Relaxed point defects in CuLaO2 (R-3m)

Each is one defect in a periodic cell, named by the atoms that it adds and removes. Nearby atoms may have rearranged, and its site needn't be the most stable one. Unless it was free, the lattice is the bulk crystal's, which may come from another functional.

Cu in place of one La atom (Cu13La11O24, charge -1, atomic moments summing to 1 μB), loosely relaxed in r2SCAN:
48
Lattice="-7.7055 2.2244 -5.6303 -1.9264 -7.7853 -5.6303 -9.6318 1.1122 5.6303" pbc="T T T"
O -9.608 -5.622 -9.5
La -9.656 -3.379 -8.467
O -11.551 -4.495 -7.537
O -7.74 -4.487 -7.494
O -15.502 -4.45 -7.446
O -9.633 -1.146 -7.439
Cu -11.705 -4.409 -5.749
Cu -7.565 -4.356 -5.71
Cu -15.524 -4.456 -5.641
Cu -3.881 -4.475 -5.61
Cu -13.445 -1.147 -5.591
Cu -9.613 -1.133 -5.636
Cu -5.79 -1.121 -5.616
O -11.918 -4.292 -3.996
O -7.347 -4.233 -3.959
O -15.429 -4.49 -3.845
O -3.862 -4.463 -3.814
O -17.323 -1.175 -3.792
O -13.493 -1.141 -3.794
O -9.604 -1.126 -3.841
O -5.775 -1.103 -3.811
La -13.424 -5.573 -2.861
La -5.853 -5.554 -2.854
La -15.392 -2.273 -2.802
La -11.513 -2.348 -2.812
La -7.724 -2.305 -2.756
La -3.881 -2.253 -2.817
La -13.469 1.028 -2.822
La -9.639 1.069 -2.814
La -5.773 1.063 -2.764
Cu -9.633 -6.532 -2.111
O -13.506 -3.391 -1.77
O -5.739 -3.365 -1.75
O -15.424 -0.038 -1.788
O -11.558 -0.018 -1.795
O -3.827 -0.036 -1.791
O -9.629 -3.146 -1.721
O -7.719 0.054 -1.695
Cu -9.618 -3.304 0.043
Cu -11.558 -0.028 0.005
Cu -3.843 -0.043 0.007
Cu -17.236 3.317 -0.031
Cu -7.731 0.149 0.111
O -11.547 -0.054 1.808
O -3.882 -0.047 1.807
O -7.706 -0.015 1.903
La -9.641 -1.195 2.783
O -9.549 1.104 3.795
